Relaxed structures from a DFT study of the hcp Ru(0001) / 7 atomic planes of N-terminated rock-salt TaN(111) / hcp Ru(0001) junction

They can include metastable forms and reference structures, such as a clean host or a free molecule. Learned potentials proposed many of the starting structures, and made any amorphous part.

The stack (N12Ru40Ta9), relaxed in r2SCAN under constraints:
61
Lattice="5.4007 0 0 -2.7003 4.6771 0 0 0 42" pbc="T T F"
Ru 0 1.559 6.5
Ru 2.7 1.559 6.5
Ru -1.35 3.898 6.5
Ru 1.35 3.898 6.5
Ru 0 0 8.633
Ru 2.7 0 8.633
Ru -1.35 2.339 8.633
Ru 1.35 2.339 8.633
Ru -0.004 1.563 10.764
Ru 2.7 1.562 10.76
Ru -1.347 3.904 10.763
Ru 1.351 3.898 10.762
Ru 0 0.002 12.9
Ru 1.336 2.337 12.912
Ru -1.345 2.357 12.914
Ru 0.011 4.671 12.916
Ru 2.7 1.569 14.922
Ru -0.127 1.565 15.003
Ru 1.416 3.795 14.997
Ru -1.287 4.018 15.012
N 4.426 1.418 16.927
N 1.884 3.119 16.948
N 1.704 0.099 16.954
Ta -0.048 3.111 17.463
Ta 2.712 1.559 18.071
Ta 2.65 4.629 18.186
N -1.616 3.066 19.149
N 0.752 4.561 19.241
N 0.873 1.67 19.255
Ta 4.484 1.565 20.513
Ta 1.839 3.164 20.515
Ta -1.009 4.633 20.516
N 2.515 1.52 21.782
N 0.065 3.063 21.777
N 0.032 0.219 21.885
Ta 3.515 3.129 22.843
Ta 3.589 0.039 22.958
Ta 0.848 1.553 23.569
N 4.322 1.596 24.104
N 1.827 3.22 24.082
N -0.879 4.576 24.071
Ru 1.025 0.02 26.016
Ru -0.519 2.254 26.028
Ru 2.182 2.474 26.033
Ru 3.597 0.022 26.107
Ru -0.443 0.798 28.115
Ru 2.24 0.818 28.111
Ru -1.809 3.143 28.13
Ru 0.883 3.133 28.117
Ru 0.897 0.028 30.265
Ru 3.592 0.029 30.269
Ru -0.459 2.363 30.264
Ru 2.24 2.368 30.266
Ru -0.458 0.805 32.395
Ru 2.242 0.805 32.395
Ru -1.808 3.143 32.395
Ru 0.892 3.143 32.395
Ru 0.892 0.025 34.528
Ru 3.593 0.025 34.528
Ru -0.458 2.364 34.528
Ru 2.242 2.364 34.528

The stack (N12Ru40Ta9), relaxed in r2SCAN under constraints:
61
Lattice="5.4007 0 0 -2.7003 4.6771 0 0 0 42" pbc="T T F"
Ru 0 1.559 6.5
Ru 2.7 1.559 6.5
Ru -1.35 3.898 6.5
Ru 1.35 3.898 6.5
Ru 0 0 8.633
Ru 2.7 0 8.633
Ru -1.35 2.339 8.633
Ru 1.35 2.339 8.633
Ru -0.003 1.563 10.764
Ru 2.7 1.561 10.759
Ru -1.347 3.904 10.763
Ru 1.351 3.897 10.761
Ru 0 0 12.899
Ru 1.338 2.334 12.912
Ru -1.344 2.356 12.912
Ru 0.012 4.67 12.914
Ru 2.704 1.566 14.922
Ru -0.124 1.565 15.001
Ru 1.415 3.793 14.996
Ru -1.289 4.016 15.01
N 1.679 0.112 16.948
N 4.404 1.434 16.918
N 1.857 3.134 16.955
Ta -0.072 3.129 17.47
Ta 2.695 1.565 18.064
Ta 2.621 4.649 18.184
N -1.65 3.078 19.151
N 0.715 4.565 19.235
N 0.863 1.679 19.256
Ta 4.469 1.564 20.497
Ta 1.809 3.185 20.516
Ta -1.036 4.64 20.524
N 2.508 1.534 21.764
N 0.038 3.065 21.777
N 0.011 0.241 21.89
Ta 3.485 3.144 22.839
Ta 3.564 0.045 22.952
Ta 0.81 1.565 23.576
N 4.285 1.606 24.109
N 1.801 3.231 24.079
N -0.907 4.589 24.062
Ru 1.011 0.043 26.012
Ru -0.534 2.277 26.025
Ru 2.166 2.496 26.032
Ru 3.585 0.048 26.103
Ru -0.457 0.823 28.113
Ru 2.225 0.843 28.109
Ru -1.825 3.168 28.129
Ru 0.867 3.158 28.115
Ru 0.883 0.052 30.263
Ru 3.578 0.053 30.267
Ru -0.474 2.386 30.262
Ru 2.225 2.391 30.265
Ru -0.472 0.828 32.393
Ru 2.228 0.828 32.393
Ru -1.822 3.166 32.393
Ru 0.878 3.166 32.393
Ru 0.878 0.048 34.526
Ru 3.578 0.048 34.526
Ru -0.472 2.387 34.526
Ru 2.228 2.387 34.526

The stack (N12Ru40Ta9), relaxed in r2SCAN under constraints:
61
Lattice="5.4007 0 0 -2.7003 4.6771 0 0 0 42" pbc="T T F"
Ru 0 1.559 6.5
Ru 2.7 1.559 6.5
Ru -1.35 3.898 6.5
Ru 1.35 3.898 6.5
Ru 0 0 8.633
Ru 2.7 0 8.633
Ru -1.35 2.339 8.633
Ru 1.35 2.339 8.633
Ru -0.004 1.559 10.768
Ru 2.7 1.567 10.768
Ru -1.343 3.9 10.766
Ru 1.351 3.901 10.756
Ru 2.709 0.023 12.907
Ru -1.348 2.339 12.924
Ru 1.329 2.337 12.903
Ru -2.681 4.661 12.906
Ru 1.353 3.903 14.928
Ru -0.027 1.476 14.996
Ru 2.633 1.628 15
Ru -1.248 3.908 14.991
N 5.016 0.631 16.912
N -0.416 3.903 16.944
N 2.143 2.248 16.952
Ta 4.028 2.259 17.521
Ta 1.376 3.864 18.046
Ta 1.345 0.66 18.171
N 3.268 0.827 19.165
N 3.182 3.625 19.228
N 0.358 2.337 19.253
Ta 4.972 0.703 20.472
Ta 2.238 2.161 20.527
Ta -0.492 3.899 20.526
N -1.257 2.288 21.769
N 1.301 3.691 21.752
N 1.165 0.879 21.886
Ta 3.087 0.651 22.837
Ta 3.125 3.847 22.94
Ta 0.423 2.219 23.567
N 4.826 0.572 24.099
N 2.346 2.246 24.056
N -0.522 3.91 24.076
Ru 4.539 1.404 26.018
Ru 1.844 1.629 26.007
Ru 0.298 3.856 26.025
Ru 3.128 3.86 26.096
Ru 0.436 0.748 28.108
Ru 3.122 0.736 28.122
Ru -0.925 3.061 28.108
Ru 1.76 3.082 28.105
Ru 1.775 1.52 30.257
Ru 4.476 1.512 30.257
Ru 0.42 3.853 30.259
Ru 3.123 3.854 30.262
Ru 0.425 0.739 32.388
Ru 3.125 0.739 32.388
Ru -0.926 3.078 32.388
Ru 1.775 3.078 32.388
Ru 1.775 1.519 34.52
Ru 4.475 1.519 34.52
Ru 0.425 3.857 34.52
Ru 3.125 3.857 34.52

The stack (N12Ru40Ta9), relaxed in r2SCAN under constraints:
61
Lattice="5.4007 0 0 -2.7003 4.6771 0 0 0 42" pbc="T T F"
Ru 0 1.559 6.5
Ru 2.7 1.559 6.5
Ru -1.35 3.898 6.5
Ru 1.35 3.898 6.5
Ru 0 0 8.633
Ru 2.7 0 8.633
Ru -1.35 2.339 8.633
Ru 1.35 2.339 8.633
Ru -0.004 1.559 10.768
Ru 2.699 1.566 10.768
Ru -1.343 3.9 10.765
Ru 1.35 3.901 10.756
Ru 2.707 0.022 12.907
Ru 1.327 2.34 12.904
Ru 4.051 2.337 12.923
Ru -2.682 4.661 12.905
Ru 1.356 3.907 14.93
Ru -0.029 1.479 14.995
Ru 2.628 1.621 15
Ru -1.25 3.902 14.988
N 4.987 0.583 16.897
N -0.447 3.868 16.945
N 2.117 2.212 16.957
Ta 4.005 2.215 17.51
Ta 1.343 3.826 18.043
Ta 1.319 0.622 18.169
N 3.242 0.798 19.156
N 0.32 2.298 19.245
N 3.148 3.6 19.232
Ta 4.93 0.671 20.48
Ta 2.203 2.126 20.516
Ta -0.517 3.865 20.52
N -1.296 2.26 21.764
N 1.267 3.646 21.755
N 1.137 0.841 21.881
Ta 3.06 0.616 22.833
Ta 3.09 3.813 22.94
Ta 0.396 2.187 23.564
N 4.796 0.539 24.098
N 2.316 2.211 24.058
N -0.553 3.875 24.068
Ru 4.493 1.373 26.016
Ru 1.798 1.595 26.005
Ru 0.251 3.822 26.023
Ru 3.079 3.828 26.094
Ru 0.388 0.714 28.106
Ru 3.075 0.701 28.12
Ru -0.972 3.027 28.106
Ru 1.712 3.047 28.103
Ru 1.727 1.485 30.255
Ru 4.429 1.478 30.255
Ru 0.372 3.819 30.257
Ru 3.076 3.819 30.26
Ru 0.377 0.704 32.386
Ru 3.077 0.704 32.386
Ru -0.973 3.043 32.386
Ru 1.727 3.043 32.386
Ru 1.727 1.484 34.519
Ru 4.427 1.484 34.519
Ru 0.377 3.822 34.519
Ru 3.077 3.822 34.519

The stack (N12Ru40Ta9), relaxed in r2SCAN under constraints:
61
Lattice="5.4007 0 0 -2.7003 4.6771 0 0 0 42" pbc="T T F"
Ru 0 1.559 6.5
Ru 2.7 1.559 6.5
Ru -1.35 3.898 6.5
Ru 1.35 3.898 6.5
Ru 0 0 8.633
Ru 2.7 0 8.633
Ru -1.35 2.339 8.633
Ru 1.35 2.339 8.633
Ru -0.002 1.56 10.768
Ru 2.698 1.567 10.77
Ru -1.344 3.899 10.764
Ru 1.35 3.903 10.759
Ru 2.701 0.013 12.91
Ru 1.332 2.348 12.909
Ru 4.05 2.332 12.918
Ru -2.685 4.659 12.903
Ru -0.019 1.488 14.971
Ru 2.616 1.597 15
Ru -1.251 3.871 14.987
Ru 1.365 3.934 14.954
N 4.925 0.379 16.844
N -0.46 3.651 16.918
N 2.108 1.953 16.989
Ta 3.993 2.03 17.545
Ta 1.34 3.6 18.03
Ta 1.232 0.389 18.141
N 0.271 2.085 19.235
N 3.167 3.318 19.169
N 3.134 0.477 19.259
Ta 4.966 0.387 20.41
Ta 2.166 1.997 20.495
Ta -0.635 3.607 20.579
N 1.197 3.517 21.731
N 1.164 0.676 21.821
N 4.06 1.909 21.755
Ta 3.1 3.605 22.849
Ta 2.991 0.394 22.96
Ta 0.338 1.964 23.445
N 2.223 2.041 24.001
N 4.791 0.343 24.073
N -0.594 3.615 24.147
Ru 0.182 0.121 26.003
Ru 2.966 0.057 26.036
Ru 1.715 2.396 25.99
Ru -1.051 2.503 26.019
Ru 2.999 1.644 28.08
Ru 0.282 1.66 28.071
Ru -1.085 4.01 28.086
Ru 1.63 3.979 28.079
Ru 0.275 0.093 30.225
Ru 2.982 0.089 30.23
Ru -1.067 2.432 30.221
Ru 1.634 2.425 30.219
Ru 0.281 1.653 32.356
Ru 2.981 1.653 32.356
Ru -1.069 3.992 32.356
Ru 1.631 3.992 32.356
Ru 0.281 0.094 34.489
Ru 2.981 0.094 34.489
Ru -1.069 2.433 34.489
Ru 1.631 2.433 34.489

One of the parted halves (N12Ru20Ta9), relaxed in r2SCAN with the first 8 atoms held:
41
Lattice="5.4007 0 0 -2.7003 4.6771 0 0 0 42" pbc="T T F"
Ru 0 1.559 6.5
Ru 2.7 1.559 6.5
Ru -1.35 3.898 6.5
Ru 1.35 3.898 6.5
Ru 0 0 8.633
Ru 2.7 0 8.633
Ru -1.35 2.339 8.633
Ru 1.35 2.339 8.633
Ru -0.006 1.564 10.763
Ru 2.7 1.562 10.758
Ru -1.347 3.904 10.763
Ru 1.35 3.897 10.761
Ru 0 0.002 12.894
Ru 1.335 2.334 12.913
Ru -1.348 2.358 12.917
Ru 0.01 4.672 12.915
Ru 2.699 1.566 14.925
Ru -0.133 1.562 15.005
Ru 1.414 3.793 14.994
Ru -1.286 4.022 15.011
N 4.438 1.424 16.946
N 1.911 3.137 16.942
N 1.727 0.121 16.956
Ta -0.029 3.111 17.42
Ta 2.692 1.595 18.102
Ta 2.697 4.642 18.185
N -1.584 3.094 19.136
N 0.862 1.706 19.251
N 0.815 4.59 19.262
Ta -0.917 1.604 20.489
Ta 1.906 3.157 20.509
Ta -0.97 4.643 20.49
N 5.304 0.162 21.841
N 2.608 1.463 21.808
N 0.077 3.142 21.765
Ta 3.498 3.156 22.88
Ta 3.531 0.058 23.286
Ta 0.823 1.568 23.3
N 1.741 0.01 24.049
N 1.756 3.149 24.011
N 4.434 1.616 24.054

One of the parted halves (Ru20), relaxed in r2SCAN with the first 8 atoms held:
20
Lattice="5.4007 0 0 -2.7003 4.6771 0 0 0 42" pbc="T T F"
Ru -0.472 0.828 32.393
Ru 2.228 0.828 32.393
Ru -1.822 3.166 32.393
Ru 0.878 3.166 32.393
Ru 0.878 0.048 34.526
Ru 3.578 0.048 34.526
Ru -0.472 2.387 34.526
Ru 2.228 2.387 34.526
Ru 0.877 0.05 26.057
Ru 3.578 0.049 26.057
Ru -0.473 2.388 26.057
Ru 2.227 2.388 26.057
Ru -0.472 0.827 28.11
Ru 2.228 0.827 28.11
Ru -1.823 3.166 28.11
Ru 0.878 3.166 28.11
Ru 0.877 0.053 30.26
Ru 3.578 0.053 30.26
Ru -0.473 2.392 30.26
Ru 2.228 2.392 30.26
